Relaxed structures: P-3m1 CaI2(0001) on Pnnm InS(010)

2 cells of CaI2(0001) on 2 of InS(010), with [11-20] along [100]; the film is strained by +2.1% and +0.3% in the plane and −1.5% along its normal. The learned potential PET-MAD placed the film on the substrate, for up to three pairs of terminations. DFT then relaxed up to 6 Å on each side of the interface, with the rest of the substrate held and the rest of the film rigid, and the same atoms of each slab alone.

The interface (6 Ca, 12 I, 20 In and 20 S atoms), relaxed in r2SCAN+rVV10:
58
Lattice="0 4.4877 0 -7.9088 0 0 0 0 60.48" pbc="T T F"
S -5.947 1.84 7.185
S -1.993 1.84 7.185
In -3.974 0.785 8.169
In -0.019 0.785 8.169
In -7.908 3.924 10.596
In -3.953 3.924 10.596
S -5.932 2.329 10.931
S -1.977 2.329 10.931
S -3.954 0.085 13.028
S 0 0.085 13.028
In -5.932 1.684 13.389
In -1.977 1.684 13.389
In -5.932 2.804 15.939
In -1.977 2.804 15.939
S -3.954 4.403 16.299
S 0 4.403 16.299
S -5.932 2.159 18.378
S -1.977 2.159 18.378
In -3.954 0.56 18.738
In 0 0.56 18.738
In -3.954 3.928 21.289
In 0 3.928 21.289
S -5.932 2.328 21.649
S -1.977 2.328 21.649
S -3.954 0.085 23.728
S 0 0.085 23.728
In -5.932 1.684 24.089
In -1.977 1.684 24.089
In -5.932 2.804 26.639
In -1.977 2.804 26.639
S -3.954 4.403 26.999
S 0 4.403 26.999
S -5.932 2.158 29.091
S -1.983 2.158 29.09
In -3.957 0.554 29.434
In -0.003 0.563 29.434
In -3.968 3.626 31.817
In -0.014 3.657 31.827
S -5.953 2.618 32.824
S -1.982 2.611 32.816
I -0.033 0.425 35.901
I -3.939 2.655 36.029
Ca -2.618 0.412 37.74
Ca -6.596 2.666 37.661
I -5.285 0.419 39.431
I -1.267 2.657 39.458
I -7.856 0.409 42.878
I -3.902 2.653 42.878
Ca -2.573 0.409 44.631
Ca -6.528 2.652 44.631
I -5.201 0.409 46.383
I -1.247 2.653 46.383
I -7.824 0.408 49.849
I -3.869 2.652 49.849
Ca -2.543 0.403 51.601
Ca -6.497 2.646 51.601
I -5.168 0.405 53.342
I -1.214 2.649 53.342

The strained slab of P-3m1 CaI2(0001) alone (6 Ca and 12 I atoms), relaxed in r2SCAN+rVV10:
18
Lattice="0 4.4877 0 -7.9088 0 0 0 0 30.72" pbc="T T F"
I -7.881 0.407 6.661
I -3.926 2.651 6.662
Ca -2.597 0.406 8.41
Ca -6.55 2.65 8.406
I -5.221 0.407 10.159
I -1.267 2.651 10.159
I -7.827 0.406 13.595
I -3.873 2.65 13.595
Ca -2.544 0.406 15.348
Ca -6.499 2.65 15.348
I -5.172 0.406 17.1
I -1.218 2.65 17.1
I -7.795 0.405 20.566
I -3.841 2.649 20.566
Ca -2.514 0.4 22.318
Ca -6.468 2.644 22.318
I -5.139 0.403 24.059
I -1.185 2.647 24.059
